Relaxed structures: P4/mmm MnPd(110) on Im-3m W(110)

3 cells of MnPd(110) on 6 of W(110), with [1-1-1] along [1-13]; the film is strained by +1.5% and −3.8% in the plane and +1.3% along its normal. The learned potential PET-MAD placed the film on the substrate, for up to three pairs of terminations. DFT then relaxed up to 6 Å on each side of the interface, with the rest of the substrate held and the rest of the film rigid, and the same atoms of each slab alone.

The interface (18 Mn, 18 Pd and 36 W atoms), relaxed in r2SCAN+rVV10:
72
Lattice="0.9119 5.1584 0 -8.2069 0 0 0 0 38.4" pbc="T T F"
W -7.294 1.292 7.433
W -4.559 1.292 7.433
W -1.823 1.292 7.433
W -5.47 3.872 7.433
W -2.735 3.872 7.433
W 0.001 3.872 7.433
W -8.206 0.001 9.584
W -5.47 0.001 9.584
W -2.734 0.001 9.584
W -6.382 2.58 9.584
W -3.646 2.58 9.584
W -0.911 2.58 9.584
W -7.295 1.29 11.812
W -4.559 1.29 11.812
W -1.824 1.29 11.812
W -5.471 3.869 11.812
W -2.736 3.869 11.812
W 0 3.869 11.812
W -5.472 0 14.044
W -2.735 0.001 14.04
W -0.001 0 14.046
W -6.383 2.579 14.044
W -3.647 2.579 14.046
W -0.913 2.578 14.04
W -7.303 1.286 16.276
W -4.552 1.294 16.276
W -1.824 1.289 16.29
W -5.472 3.869 16.274
W -2.736 3.872 16.278
W 0 3.865 16.279
W -5.502 0.043 18.466
W -2.779 0.009 18.494
W -6.354 2.537 18.468
W -3.572 2.643 18.501
W -0.87 2.57 18.493
W 0.835 5.095 18.503
Mn -7.284 0.797 20.74
Mn -4.566 1.769 20.739
Pd -1.821 1.292 20.756
Mn -1.362 3.871 20.849
Pd -6.957 3.392 20.859
Pd -3.98 4.335 20.854
Mn -3.373 0.333 22.833
Mn -0.274 2.249 22.835
Pd -5.929 1.29 22.946
Pd -2.89 2.88 22.9
Mn -5.467 3.867 22.93
Pd 0.162 4.859 22.901
Mn -4.401 2.145 24.945
Mn -1.366 3.871 24.904
Mn -7.45 0.442 24.951
Pd -1.822 1.292 24.954
Pd -7.002 3.024 24.953
Pd -3.934 4.721 24.954
Mn -3.342 0.434 26.99
Pd -5.926 1.294 26.99
Mn -0.302 2.153 26.99
Pd -2.886 3.013 26.99
Mn -5.47 3.873 26.99
Pd 0.154 4.733 26.99
Mn -7.445 0.434 29.026
Pd -1.822 1.294 29.026
Mn -4.406 2.153 29.026
Pd -6.989 3.013 29.026
Mn -1.366 3.873 29.026
Pd -3.95 4.733 29.026
Mn -3.342 0.434 31.061
Pd -5.926 1.294 31.061
Mn -0.302 2.153 31.061
Pd -2.886 3.013 31.061
Mn -5.47 3.873 31.061
Pd 0.154 4.733 31.061

The strained slab of P4/mmm MnPd(110) alone (18 Mn and 18 Pd atoms), relaxed in r2SCAN+rVV10:
36
Lattice="0.9119 5.1584 0 -8.2069 0 0 0 0 24" pbc="T T F"
Mn -7.447 0.437 6.843
Mn -4.407 2.156 6.843
Mn -1.367 3.876 6.843
Pd -1.823 1.296 6.98
Pd -6.991 3.016 6.98
Pd -3.951 4.735 6.98
Mn -3.343 0.436 8.932
Pd -5.926 1.296 8.937
Mn -0.303 2.155 8.932
Pd -2.887 3.015 8.937
Mn -5.47 3.875 8.932
Pd 0.153 4.735 8.937
Mn -7.446 0.436 10.974
Pd -1.823 1.296 10.981
Mn -4.407 2.156 10.974
Pd -6.99 3.015 10.981
Mn -1.367 3.875 10.974
Pd -3.951 4.735 10.981
Mn -3.343 0.436 13.018
Pd -5.926 1.296 13.018
Mn -0.303 2.156 13.018
Pd -2.887 3.015 13.018
Mn -5.471 3.875 13.018
Pd 0.153 4.735 13.018
Mn -7.446 0.436 15.054
Pd -1.823 1.296 15.054
Mn -4.407 2.156 15.054
Pd -6.99 3.015 15.054
Mn -1.367 3.875 15.054
Pd -3.951 4.735 15.054
Mn -3.343 0.436 17.089
Pd -5.926 1.296 17.089
Mn -0.303 2.156 17.089
Pd -2.887 3.015 17.089
Mn -5.471 3.875 17.089
Pd 0.153 4.735 17.089
